Relaxed surfaces of Sr2Ta2O7 (P21/c)

Miller indices refer to the conventional cell with roughly a = 13.8 Å, b = 5.7 Å, c = 7.9 Å, beta = 98.2°. A slab's termination, or an adsorbate's site, needn't be the most stable one. Unless it was free, the lattice is the bulk crystal's, which may come from another functional.

A (100) slab (28 O, 8 Sr and 8 Ta atoms), relaxed in r2SCAN:
44
Lattice="5.7038 0 0 0 7.8897 0 0 0 27.0214" pbc="T T F"
O 5.7 0.852 7.947
O 2.858 1.118 7.942
O 2.856 4.797 7.947
O 5.697 5.062 7.942
Sr 1.285 2.957 8.282
Sr 1.567 6.902 8.282
Ta 4.277 0.985 9.087
Ta 4.279 4.93 9.087
O 4.559 2.958 9.425
O 3.997 6.902 9.425
O 5.679 0.811 10.797
O 2.866 1.162 10.787
O 2.877 4.755 10.797
O 5.689 5.107 10.787
Ta 1.425 0.986 12.017
Sr 4.278 2.957 12.043
Ta 1.427 4.93 12.017
Sr 4.277 6.901 12.043
O 1.166 2.958 12.222
O 1.686 6.903 12.222
O 0.004 0.797 13.515
O 2.856 1.173 13.506
O 2.848 4.742 13.515
O 5.699 5.118 13.506
O 4.538 2.957 14.799
O 4.018 6.902 14.799
Ta 4.277 0.985 15.005
Sr 1.425 2.959 14.979
Ta 4.278 4.93 15.005
Sr 1.426 6.904 14.979
O 0.014 0.808 16.234
O 2.827 1.16 16.225
O 2.837 4.753 16.234
O 0.025 5.105 16.225
O 1.145 2.958 17.596
O 1.707 6.903 17.596
Ta 1.425 0.986 17.934
Ta 1.427 4.931 17.934
Sr 4.419 2.959 18.739
Sr 4.137 6.904 18.739
O 0.007 0.853 19.079
O 2.848 1.119 19.074
O 2.845 4.798 19.079
O 0.004 5.064 19.074

A (11-1) slab (84 O, 24 Sr and 24 Ta atoms), relaxed in r2SCAN:
132
Lattice="9.7355 0 0 4.7939 14.0768 0 0 0 30.1128" pbc="T T F"
O 5.242 6.326 7.867
O 2.118 3.63 8.04
O 9.412 12.305 8.202
O 5.961 0.97 8.301
Sr 4.688 2.996 8.596
O 7.113 4.276 8.835
Sr 8.227 10.399 8.89
Ta 6.613 6.025 8.994
O 4.705 9.214 9.034
Ta 9.944 13.719 9.236
O 7.949 7.363 9.444
O 6.057 11.706 9.424
Ta 1.602 4.32 9.613
Sr 3.446 7.294 9.608
O 10.568 6.081 9.769
O 10.207 8.925 9.754
O 3.748 0.668 9.936
O 3.313 4.608 10.3
Ta 4.901 10.548 10.258
O 8.842 0.424 10.375
O 5.581 6.079 10.545
Sr 6.287 14.007 10.495
Sr 7.972 2.719 10.679
O 10.497 3.068 10.659
O 11.028 13.201 10.736
Ta 9.488 7.524 10.771
O 5.513 3.144 10.948
O 13.244 11.682 10.858
O 8.596 11.561 10.969
Sr 11.086 10.586 11.36
O 3.672 9.003 11.596
O 6.114 10.181 11.701
Ta 12.775 13.586 11.716
O 8.492 8.914 11.811
Ta 4.705 4.583 11.853
O 8.522 6.299 12.146
O 10.971 7.754 12.119
Sr 6.331 7.679 12.244
O 3.69 6.33 12.328
Sr 4.672 1.168 12.407
O 7.195 1.005 12.485
Ta 7.897 10.783 12.494
O 2.223 0.91 12.679
O 4.71 13.428 12.797
O 3.762 3.505 13.009
O 8.581 3.55 12.985
O 6.093 5.091 13.051
Ta 2.955 7.915 13.067
Sr 1.32 3.292 13.187
O 11.976 12.287 13.261
O 7.134 12.283 13.368
O 9.599 10.806 13.451
Sr 4.582 10.973 13.707
Ta 7.985 5.099 13.809
O 12.026 9.661 13.941
O 4.694 8.3 14.148
O 7.126 9.666 14.133
Ta 6.152 14.051 14.069
Sr 9.504 8.214 14.234
O 7.225 7.006 14.606
O 10.238 1.504 14.715
O 9.664 5.588 14.695
O 11.94 7.084 14.703
Ta 11.082 11.367 14.684
O 5.224 1.528 14.811
Sr 7.753 1.748 14.777
Sr 4.745 3.942 15.336
O 7.274 4.163 15.302
O 2.834 0.102 15.418
O 2.26 4.186 15.398
Ta 6.21 8.4 15.429
O 5.352 12.683 15.41
O 10.067 12.761 15.507
Sr 7.788 11.553 15.879
Ta 11.139 5.716 16.044
O 10.166 10.1 15.98
O 12.598 11.467 15.965
O 5.266 10.106 16.171
Ta 4.513 0.591 16.304
Sr 12.71 8.794 16.406
O 10.158 7.484 16.744
O 7.693 8.961 16.662
Sr 1.442 2.398 16.926
O 5.316 7.48 16.852
Ta 4.601 11.852 17.046
O 6.405 0.599 17.062
O 3.917 2.14 17.128
O 8.736 2.185 17.104
O 2.846 6.339 17.316
O 10.275 4.78 17.434
O 5.303 4.685 17.628
Ta 9.394 8.984 17.619
Sr 7.826 4.522 17.706
O 13.601 13.437 17.785
Sr 10.961 12.088 17.869
O 6.321 12.013 17.994
O 8.77 13.468 17.967
Ta 7.793 1.107 18.26
O 8.8 10.853 18.301
Ta 4.517 6.181 18.397
O 11.178 9.586 18.412
O 3.884 10.764 18.517
Sr 6.206 9.181 18.753
O 8.696 8.206 19.144
O 6.985 2.546 19.164
O 4.048 8.085 19.255
Ta 7.804 12.243 19.342
Sr 4.526 2.971 19.434
O 6.264 6.566 19.377
O 2.001 2.622 19.453
Sr 11.005 5.76 19.618
O 11.711 13.688 19.568
O 3.656 5.266 19.738
O 9.185 1.082 19.813
Ta 12.391 9.219 19.855
O 8.75 5.022 20.177
O 6.724 13.686 20.343
O 7.085 10.842 20.359
Ta 1.16 1.371 20.5
Sr 13.846 12.473 20.505
O 11.235 8.061 20.689
O 9.343 12.404 20.669
Ta 7.348 6.048 20.876
O 12.587 10.553 21.079
Ta 10.679 13.742 21.118
Sr 9.065 9.368 21.223
O 5.385 1.414 21.278
Sr 7.81 2.695 21.517
O 6.537 4.72 21.812
O 7.88 7.462 21.911
O 10.38 2.06 22.073
O 12.049 13.441 22.245

A (210) slab (84 O, 24 Sr and 24 Ta atoms), relaxed in r2SCAN with the first 48 atoms held:
132
Lattice="7.8897 0 0 -1.9742 17.7842 0 0 0 28.5377" pbc="T T F"
Sr 2.959 1.776 12.076
Sr 6.904 1.768 12.086
O -0.829 17.523 12.244
O 2.796 17.536 12.246
Sr 0.982 15.499 12.414
Sr 4.927 15.507 12.404
Sr 6.905 6.999 12.629
O 3.086 13.635 12.669
O -1.115 13.657 12.663
Sr 2.96 6.895 12.752
O -0.912 9.504 13.058
O 2.876 9.512 13.071
O 2.958 3.902 13.626
O 5.01 5.84 13.719
O 0.908 5.854 13.724
O 1.112 1.85 13.942
O 6.903 3.67 13.904
Ta 0.987 4.004 13.947
Ta 4.932 4.004 13.947
O 4.8 1.848 13.965
O 4.928 17.735 13.996
O 0.983 17.46 14.325
Ta -0.989 17.768 14.301
Ta 2.956 17.766 14.303
O -1.149 15.703 14.439
O 3.116 15.698 14.427
O 0.984 13.941 14.541
Ta -0.989 13.635 14.563
Ta 2.956 13.633 14.565
Ta -0.99 9.612 14.919
Ta 2.954 9.612 14.919
O -0.859 11.769 14.901
O 2.829 11.767 14.924
O 4.929 13.666 14.87
O 4.928 9.946 14.962
O 3.033 7.762 15.142
O 6.821 7.776 15.147
O 0.983 9.714 15.24
O 1.065 4.105 15.795
O 4.853 4.112 15.808
Sr 0.981 6.721 16.114
Sr 4.926 6.617 16.237
O 3.083 17.743 16.203
O -1.119 17.765 16.197
Sr 0.985 15.902 16.452
Sr 4.93 15.893 16.462
O -0.829 13.864 16.62
O 2.796 13.878 16.622
Sr 2.961 4.931 7.859
O 1.275 3.064 8.01
O 4.644 3.078 8.014
Sr 6.904 1.414 8.128
Sr 2.959 1.234 8.204
O -1.105 17.563 8.327
O 3.074 17.558 8.327
O 1.003 9.086 8.572
O 4.907 9.098 8.573
Sr 2.946 10.459 8.648
O -0.924 12.812 8.618
O 2.89 12.872 8.603
Sr -0.982 10.383 8.731
O 2.959 7.238 9.043
O 0.954 5.481 9.279
O 4.954 5.492 9.327
Ta 0.987 7.428 9.532
Ta 4.921 7.451 9.546
O 6.896 7.47 9.503
O 6.901 3.333 9.723
Ta 0.959 3.553 9.894
Ta 4.958 3.559 9.898
O 2.957 3.663 10.062
Ta -0.997 17.26 10.151
Ta 2.964 17.269 10.152
O 0.983 17.388 10.189
O 1.049 1.586 10.267
O 4.863 1.584 10.26
Ta -0.991 13.287 10.35
Ta 2.955 13.301 10.346
O -0.999 15.364 10.458
O 2.965 15.371 10.481
O 4.929 17.469 10.469
O 4.927 13.389 10.647
O 0.983 13.395 10.821
O -0.998 11.418 10.899
O 2.96 11.42 10.856
O 1.134 7.747 11.297
O 4.778 7.823 11.309
O 0.82 3.725 11.834
O 5.091 3.704 11.843
Sr 4.914 11.031 12.343
Sr 0.991 11.125 12.35
Sr 2.963 2.504 16.525
Sr 6.899 2.551 16.498
Sr 4.93 12.013 16.846
Sr 0.982 12.055 16.93
O 3.195 9.844 17.072
O 6.67 9.876 17.061
O 6.969 6.02 17.574
O 2.883 6.086 17.585
O 2.955 0.282 18.05
O 0.965 2.242 17.958
O 4.951 2.222 17.989
O 6.907 0.242 18.229
O 4.931 14.001 18.399
O -0.952 16.086 18.402
O 2.922 16.071 18.395
Ta 0.987 0.395 18.545
Ta 4.931 0.36 18.536
O 0.983 14 18.643
O -1.077 12.012 18.841
O 3.048 12.01 18.823
Ta -0.962 14.23 18.825
Ta 2.929 14.214 18.824
Ta -1 10.045 18.863
Ta 2.974 10.041 18.868
O 0.986 10.214 18.872
Ta 2.947 6.347 19.374
Ta 6.905 6.326 19.362
O 4.93 6.449 19.448
O 4.931 10.236 19.407
O 0.98 6.312 19.635
O 6.957 8.313 19.649
O 2.899 8.326 19.694
Sr 0.988 3.388 20.108
Sr 4.922 3.242 20.194
O 3.013 4.637 20.227
O 6.842 4.63 20.239
O 4.865 0.809 20.266
O 1.051 0.911 20.257
O -1.23 14.121 20.593
O 3.199 14.105 20.592
Sr 4.937 12.524 20.688

A (210) slab (84 O, 24 Sr and 24 Ta atoms), relaxed in r2SCAN with the first 50 atoms held:
132
Lattice="7.8897 0 0 -1.9742 17.7842 0 0 0 28.5248" pbc="T T F"
Sr 2.959 1.776 11.905
Sr 6.904 1.768 11.916
O -0.829 17.523 12.073
O 2.796 17.536 12.076
Sr 0.982 15.499 12.244
Sr 4.927 15.507 12.234
Sr 6.905 6.999 12.458
O 3.086 13.635 12.498
O -1.115 13.657 12.492
Sr 2.96 6.895 12.582
O -0.912 9.504 12.888
O 2.876 9.512 12.901
O 2.958 3.902 13.456
O 5.01 5.84 13.548
O 0.908 5.854 13.553
O 6.903 3.67 13.733
O 1.112 1.85 13.772
O 4.8 1.848 13.795
Ta 0.987 4.004 13.776
Ta 4.932 4.004 13.776
O 4.928 17.735 13.825
Ta -0.989 17.768 14.131
Ta 2.956 17.766 14.132
O 0.983 17.46 14.154
O -1.149 15.703 14.269
O 3.116 15.698 14.256
Ta -0.989 13.635 14.392
Ta 2.956 13.633 14.394
O 0.984 13.941 14.371
Ta -0.99 9.612 14.748
Ta 2.954 9.612 14.748
O -0.859 11.769 14.73
O 4.929 13.666 14.7
O 4.928 9.946 14.792
O 2.829 11.767 14.753
O 3.033 7.762 14.972
O 6.821 7.776 14.976
O 0.983 9.714 15.069
O 1.065 4.105 15.624
O 4.853 4.112 15.637
Sr 0.981 6.721 15.943
O 3.083 17.743 16.033
O -1.119 17.765 16.027
Sr 4.926 6.617 16.067
Sr 0.985 15.902 16.281
Sr 4.93 15.893 16.291
O -0.829 13.864 16.449
O 2.796 13.878 16.452
Sr 0.982 11.84 16.62
Sr 4.927 11.849 16.609
O 4.869 2.931 7.88
Sr 3.081 1.272 8.086
Sr 6.768 1.32 8.126
O -1.035 17.581 8.136
O 2.989 17.495 8.172
O 0.92 9.082 8.441
Sr -0.965 10.494 8.396
O 2.88 12.807 8.445
O -0.913 12.903 8.425
O 5 9.132 8.457
Sr 2.94 10.342 8.509
O 1.071 5.472 9.14
O 2.969 7.524 9.205
O 4.849 5.542 9.37
O 6.898 7.347 9.403
Ta 0.995 7.438 9.415
O 6.963 3.522 9.473
Ta 4.928 7.514 9.474
Ta 4.928 3.654 9.624
O 2.896 3.379 9.697
O 0.904 1.71 9.882
Ta 0.963 3.709 9.881
Ta -0.98 17.242 9.951
Ta 2.955 17.264 10.023
O 5.033 1.545 10.104
O 0.973 17.535 10.068
Ta -0.994 13.278 10.176
Ta 2.96 13.264 10.179
O -0.916 15.383 10.257
O 2.897 15.369 10.335
O 4.95 17.393 10.269
O 4.929 13.461 10.433
O -1.01 11.399 10.642
O 2.976 11.393 10.692
O 0.982 13.358 10.662
O 1.059 7.741 11.198
O 4.87 7.997 11.238
O 5.036 3.657 11.641
O 0.835 3.812 11.689
Sr 4.931 10.648 12.003
Sr 0.975 11.082 12.125
Sr 2.967 2.534 16.4
Sr 6.899 2.968 16.522
O 3.106 9.804 16.836
O -1.095 9.959 16.884
O 6.96 5.619 17.287
O 2.883 5.876 17.327
O 0.966 2.223 17.833
O 2.959 0.259 17.863
O 4.951 2.217 17.883
O 6.901 0.155 18.092
O -0.93 16.032 18.19
Ta 4.936 0.339 18.349
Ta 0.981 0.352 18.346
O 4.906 14.008 18.256
O 2.883 16.018 18.268
O -1.091 12.071 18.421
O 0.994 13.866 18.457
Ta -0.988 14.137 18.502
Ta 2.978 9.907 18.644
O 3.037 11.907 18.643
Ta 2.947 14.158 18.574
O 1.045 10.237 18.828
Ta -0.986 9.963 18.9
Ta 6.902 6.102 19.051
Ta 2.946 6.178 19.11
O 4.933 6.27 19.122
O 4.868 10.094 19.052
O 6.982 8.075 19.155
O 0.972 6.092 19.32
O 2.871 8.144 19.385
Sr 1.001 3.275 20.016
O 4.854 0.714 20.1
O 1.061 0.81 20.08
Sr 4.906 3.123 20.128
O 3.022 4.534 20.084
O 6.831 4.484 20.068
Sr 0.861 12.345 20.439
Sr 5.063 12.296 20.399
O 3.002 13.82 20.389
O -1.022 13.905 20.352
O -0.928 10.685 20.645

A (001) slab (56 O, 16 Sr and 16 Ta atoms), relaxed in r2SCAN:
88
Lattice="5.7038 0 0 0 13.7856 0 0 0 30.702" pbc="T T F"
O 4.394 7.707 7.194
O 2.809 4.988 7.429
Ta 4.278 6.063 7.916
O 0.223 5.215 8.039
O 0.332 2.295 8.212
O 2.978 2.297 8.382
Ta 1.642 3.56 8.358
Sr 1.804 0.137 8.649
O 3.83 12.037 8.879
Sr 4.138 9.497 9.037
O 1.643 9.17 9.353
O 3.944 6.617 9.678
Sr 1.384 6.662 9.931
O 1.646 4.062 10.143
Sr 4.498 2.225 10.309
O 0.063 13.717 10.329
Ta 4.302 12.564 10.604
O 3.06 0.217 10.687
O 5.495 10.837 10.83
Ta 1.405 9.787 11.1
O 2.72 11.129 11.225
O 5.637 8.172 11.297
O 2.843 8.368 11.631
O 5.588 5.473 11.728
Ta 4.262 6.819 11.785
O 2.643 5.761 11.991
O 0.319 2.561 12.205
Ta 1.538 3.992 12.235
O 3.041 2.967 12.332
Sr 1.414 0.302 12.519
O 4.567 12.645 12.735
Sr 4.241 10.056 13.088
O 1.104 9.8 13.188
O 4.464 7.245 13.644
Sr 1.391 7.208 13.692
O 1.2 4.528 14.054
Sr 4.565 2.818 14.27
O 3.056 0.7 14.357
O 0.069 0.578 14.635
Ta 4.35 13.169 14.588
O 2.761 11.631 14.69
Ta 1.412 10.35 15.02
O 5.543 11.468 15.055
O 2.886 8.942 15.151
O 2.691 6.272 15.647
O 0.034 8.798 15.551
Ta 4.264 7.39 15.682
O 5.613 6.109 16.012
O 2.921 3.376 16.067
Ta 1.498 4.571 16.114
O 0.204 3.255 16.345
Sr 1.713 1.137 16.432
O 4.052 13.212 16.648
Sr 4.243 10.532 17.01
O 1.612 10.496 17.058
O 3.956 7.94 17.514
Sr 1.389 7.684 17.614
O 1.715 5.095 17.967
Sr 4.266 3.652 18.183
O 0.189 0.988 18.37
O 3.171 1.393 18.497
Ta 4.39 13.748 18.467
O 5.495 11.979 18.711
Ta 1.41 10.921 18.917
O 2.736 12.267 18.974
O 5.695 9.372 19.071
O 2.785 9.568 19.405
O 5.572 6.611 19.477
Ta 4.257 7.953 19.602
O 2.643 6.903 19.872
O 0.208 3.737 20.015
Ta 1.45 5.176 20.098
Sr 1.646 1.729 20.393
O 2.915 4.023 20.373
O 4.498 13.679 20.559
Sr 4.236 11.079 20.771
O 1.092 11.123 21.024
O 4.494 8.57 21.349
Sr 1.286 8.244 21.665
O 0.978 5.703 21.823
Sr 4.656 3.818 22.053
Ta 4.494 0.394 22.344
O 0.126 1.657 22.32
O 3.184 1.659 22.49
O 3.075 12.526 22.663
Ta 1.426 11.677 22.786
O 5.661 12.752 23.273
O 1.542 10.034 23.508

A (112) slab (112 O, 32 Sr and 32 Ta atoms), relaxed in r2SCAN:
176
Lattice="13.8701 0 0 3.5681 14.486 0 0 0 28.0619" pbc="T T F"
O 9.571 9.645 7.822
O 2.857 9.178 7.873
O 11.757 6.136 7.982
O 7.429 4.408 8.287
O 14.561 6.7 8.419
O 7.466 7.061 8.447
O 2.478 3.028 8.505
O 4.87 1.215 8.57
Ta 15.361 8.449 8.811
O 3.991 14.217 8.829
O 11.886 1.37 8.857
Ta 8.492 8.648 8.881
Sr 9.625 5.487 9.023
O 10.844 14.252 8.977
Sr 4.97 10.255 9.051
Sr 11.801 10.35 9.08
O 13.257 12.58 9.137
Sr 2.782 5.335 9.234
O 6.339 12.488 9.184
Sr 7.111 2.124 9.336
Ta 6.3 5.522 9.265
Ta 12.957 5.734 9.262
O 14.091 9.637 9.331
Sr 14.24 2.063 9.464
O 4.986 4.06 9.456
Ta 3.747 2.208 9.587
O 11.926 4.041 9.653
O 7.327 9.714 9.756
Sr 8.665 13.26 9.779
O 4.808 6.721 9.869
Sr 15.611 13.281 9.886
Ta 10.816 2.288 9.996
O 9.468 0.957 10.124
O 9.719 7.926 10.093
Ta 5.073 13.45 10.102
Ta 12.057 13.52 10.167
O 2.647 0.75 10.252
O 14.472 4.757 10.386
O 2.288 8.028 10.416
O 3.869 11.985 10.373
O 9.302 3.567 10.525
O 10.896 12.054 10.535
O 12.312 6.683 10.673
O 7.144 5.303 10.889
O 5.193 1.899 11.154
O 2.828 3.298 11.241
O 4.883 9.241 11.237
O 13.876 0.276 11.415
O 11.865 9.277 11.39
O 11.6 2.009 11.649
Ta 3.922 7.699 11.707
O 7.34 0.159 11.785
O 2.863 5.86 11.822
O 9.823 5.9 11.755
Ta 10.825 7.802 11.845
O 13.359 13.358 11.831
O 8.277 11.643 11.968
Ta 1.497 4.507 12.131
Sr 14.341 9.266 12.085
O 5.869 13.194 12.078
Sr 4.993 4.392 12.189
Ta 8.54 4.542 12.239
Sr 7.217 9.178 12.24
O 15.444 11.559 12.24
O 14.139 2.871 12.404
Sr 11.987 4.56 12.38
O 7.353 2.89 12.541
Sr 2.613 1.225 12.746
Ta 6.068 1.198 12.692
Sr 3.934 11.088 12.706
O 9.595 8.78 12.82
Sr 10.657 11.155 12.8
Sr 9.463 1.162 12.86
Ta 13.087 1.165 12.868
O 5.247 6.964 12.897
O 2.885 8.611 12.93
O 8.352 14.284 13.036
O 14.125 5.504 13.221
Ta 7.212 12.45 13.239
Ta 14.234 12.485 13.302
O 11.746 7.056 13.35
O 15.408 14.278 13.365
O 9.788 3.732 13.509
O 7.52 5.433 13.536
O 13.105 11.026 13.533
O 6.253 10.908 13.709
O 4.773 2.359 13.815
O 2.419 3.873 13.853
O 0.539 0.8 14.209
O 12.055 2.314 14.246
O 14.143 8.251 14.353
O 7.291 8.133 14.529
O 12.877 13.726 14.526
O 7.04 0.941 14.552
O 4.989 4.881 14.696
O 8.651 12.103 14.712
Ta 6.162 6.674 14.76
Ta 13.185 6.709 14.822
O 6.271 13.655 14.841
O 12.044 4.875 15.025
O 3.641 10.548 15.132
Ta 3.741 3.508 15.194
Sr 7.366 3.511 15.202
O 10.802 10.379 15.242
O 15.15 12.195 15.164
Sr 14.215 3.448 15.316
Sr 9.74 8.004 15.262
Ta 10.76 3.475 15.37
Sr 2.593 8.071 15.356
O 9.476 1.783 15.521
Sr 4.842 0.114 15.682
O 2.689 1.802 15.658
Ta 8.288 0.131 15.823
O 4.953 7.6 15.822
Sr 13.18 9.981 15.822
Ta 1.461 0.166 15.93
Sr 11.836 0.281 15.873
O 14.527 5.965 15.984
Sr 6.055 9.893 15.977
O 12.119 7.516 16.094
O 7.038 5.801 16.231
Ta 9.572 11.357 16.217
O 3.663 13.299 16.24
O 9.488 4.514 16.277
O 10.573 13.259 16.307
O 5.229 2.664 16.413
Ta 16.475 11.46 16.355
O 2.952 4.397 16.647
O 8.531 9.882 16.672
O 14.001 1.375 16.821
O 15.514 9.918 16.825
O 11.635 2.774 16.908
O 13.252 13.856 17.173
O 8.084 12.476 17.389
O 7.526 1.106 17.537
O 9.5 7.105 17.527
O 4.238 11.131 17.646
O 2.658 7.174 17.689
O 5.925 14.402 17.676
O 14.181 3.923 17.809
O 7.36 3.716 17.938
Ta 8.34 5.639 17.895
Ta 1.453 5.71 17.96
O 10.678 11.233 17.969
Ta 6.012 2.385 18.065
Sr 4.785 5.878 18.176
O 15.588 12.438 18.193
Sr 11.732 5.899 18.282
O 13.07 9.445 18.306
O 4.902 0.632 18.409
Ta 13.081 2.465 18.474
O 11.842 0.613 18.606
Sr 2.588 2.61 18.598
Sr 9.718 2.549 18.726
O 6.305 9.522 18.731
Ta 7.44 13.425 18.8
Ta 14.097 13.637 18.797
Sr 3.744 13.824 18.828
O 7.14 6.579 18.925
O 14.058 6.671 18.878
Sr 8.596 8.809 18.981
Sr 15.426 8.904 19.011
Sr 10.772 13.672 19.039
O 9.553 4.907 19.084
O 4.942 3.303 19.205
O 2.535 4.942 19.233
Ta 11.904 10.511 19.181
Ta 5.035 10.71 19.251
O 11.958 3.458 19.492
O 0.48 1.645 19.556
O 12.931 12.098 19.615
O 5.835 12.459 19.643
O 9.399 0.265 19.775
O 8.639 13.023 20.08
O 10.826 9.514 20.24
O 3.669 9.981 20.189

A (21-2) slab (112 O, 32 Sr and 32 Ta atoms), relaxed in r2SCAN:
176
Lattice="13.8701 0 0 3.3649 14.485 0 0 0 28.0615" pbc="T T F"
O 14.121 3.751 7.766
O 7.456 4.143 7.891
O 2.46 7.016 8.103
O 11.973 8.81 8.255
O 5.316 6.694 8.42
O 6.991 10.357 8.535
O 16.303 11.523 8.522
O 9.439 12.041 8.512
O 11.958 6.144 8.6
Ta 6.095 4.934 8.797
O 4.928 13.62 8.839
Ta 13.076 4.616 8.945
O 10.711 0.83 9.045
Sr 14.206 7.816 9.021
Sr 9.493 3.04 9.092
Sr 2.51 3.109 9.068
O 11.742 13.547 9.05
O 3.885 0.896 9.208
Sr 11.636 11.17 9.246
O 4.779 3.799 9.293
Ta 3.66 7.565 9.333
Ta 10.84 7.794 9.318
Sr 7.331 8.049 9.253
Sr 4.823 11.311 9.36
O 9.556 9.267 9.482
Ta 8.279 11.167 9.597
Sr 6.166 0.03 9.839
O 12.08 3.351 9.829
O 2.582 9.15 9.761
O 9.333 6.606 9.888
Ta 15.323 11.044 9.942
Sr 12.962 0.819 10.013
O 14.344 5.365 10.092
O 14.094 12.468 10.099
Ta 5.978 14.401 10.117
O 7.296 12.691 10.231
Ta 12.97 14.339 10.168
O 1.45 1.409 10.428
O 6.87 5.335 10.42
O 5.185 8.614 10.429
O 8.476 1.329 10.531
O 13.827 9.805 10.451
O 3.153 6.597 10.793
O 11.695 8.068 10.928
O 9.81 11.492 11.137
O 9.488 4.131 11.241
O 7.417 10.095 11.255
O 2.584 4.083 11.451
O 16.292 11.382 11.509
O 4.754 13.045 11.455
Ta 8.516 5.67 11.69
O 14.407 7.479 11.704
O 11.017 0.137 11.775
O 7.447 7.509 11.84
O 11.983 13.23 11.843
O 5.915 1.803 11.908
Ta 1.544 5.584 11.879
O 3.524 0.226 12.069
Sr 5.023 4.207 12.065
Ta 13.124 8.845 12.239
Ta 6.083 8.866 12.157
Sr 9.54 9.008 12.22
O 13.089 1.853 12.319
Sr 11.822 4.151 12.259
Sr 2.722 8.816 12.383
O 4.863 10.485 12.497
O 11.961 10.49 12.551
Sr 7.166 12.187 12.744
Ta 10.662 12.186 12.687
Sr 1.618 2.199 12.781
Sr 8.294 2.308 12.782
O 14.173 4.642 12.838
Ta 3.805 12.209 12.832
Sr 14.103 12.235 12.829
O 7.458 4.737 12.909
O 9.827 6.432 12.892
O 9.376 13.591 12.973
Ta 4.881 0.963 13.209
Ta 11.861 0.908 13.333
O 4.853 7.868 13.258
O 16.402 13.592 13.301
O 2.413 6.347 13.413
O 14.396 9.648 13.469
O 10.734 2.385 13.568
O 12.13 7.959 13.565
O 3.942 2.476 13.71
O 7.069 9.494 13.842
O 9.413 11.035 13.848
O 2.724 11.078 14.214
O 5.068 12.62 14.22
O 4.831 5.152 14.352
O 11.909 5.244 14.494
O 13.877 14.154 14.497
O 6.36 1.281 14.648
O 11.611 12.466 14.593
Ta 10.781 6.72 14.729
O 9.605 8.521 14.761
O 7.284 14.246 14.804
Ta 3.892 6.666 14.852
O 2.761 8.523 15.089
O 12.815 1.196 15.169
O 1.315 2.891 15.153
O 8.469 2.986 15.223
Ta 8.332 9.904 15.229
Sr 11.904 9.878 15.232
Sr 14.348 5.32 15.279
Sr 7.154 5.429 15.281
Sr 4.972 9.926 15.317
Ta 15.346 9.927 15.374
O 14.046 11.623 15.51
O 7.274 11.628 15.565
O 9.553 5.775 15.743
Sr 9.416 13.297 15.679
Sr 10.82 3.477 15.803
Sr 16.467 13.105 15.841
Ta 12.883 13.268 15.822
Ta 6.055 13.247 15.905
Sr 3.75 3.421 15.997
O 5.249 7.402 15.993
O 1.325 0.119 16.222
Ta 7.228 2.044 16.183
O 2.857 5.825 16.154
O 14.024 8.883 16.218
O 11.626 7.491 16.287
O 8.236 0.149 16.357
Ta 14.127 1.959 16.372
O 6.188 3.545 16.611
O 7.383 9.069 16.607
O 9.715 10.731 16.552
O 13.154 3.498 16.82
O 4.721 12.018 16.807
O 16.198 10.621 16.924
O 14.312 14.046 17.133
O 5.619 1.031 17.269
O 14.167 6.299 17.53
O 1.903 2.293 17.641
O 7.323 6.219 17.634
O 12.181 12.308 17.61
O 6.952 13.499 17.633
O 4.841 9.422 17.83
Ta 6.16 7.712 17.945
Ta 13.037 7.775 17.893
O 8.299 2.263 17.969
Sr 9.681 6.809 18.048
O 11.913 9.645 17.963
Ta 10.684 11.07 18.119
O 13.309 1.022 18.173
O 10.562 4.278 18.232
Sr 2.606 7.598 18.222
O 9.555 12.963 18.3
Ta 3.858 10.946 18.465
O 16.451 12.846 18.58
Ta 5.113 0.063 18.729
Sr 7.314 10.802 18.702
Ta 15.168 14.319 18.743
O 3.993 3.829 18.768
Sr 14.372 10.943 18.815
Sr 4.806 14.064 18.808
O 4.888 6.733 18.854
Sr 6.262 4.519 18.993
Sr 13.15 4.588 18.969
O 11.931 6.798 19.017
O 14.265 8.567 19.011
Sr 11.801 14.297 19.04
Ta 9.567 3.012 19.116
O 7.209 8.494 19.222
Ta 2.677 2.694 19.265
O 10.685 1.484 19.462
O 2.698 10.072 19.55
O 9.704 10.59 19.539
O 5.146 11.757 19.527
O 3.456 0.935 19.641
O 14.034 13.303 19.806
O 6.312 0.613 19.959
O 1.316 3.485 20.17
O 8.521 3.877 20.295
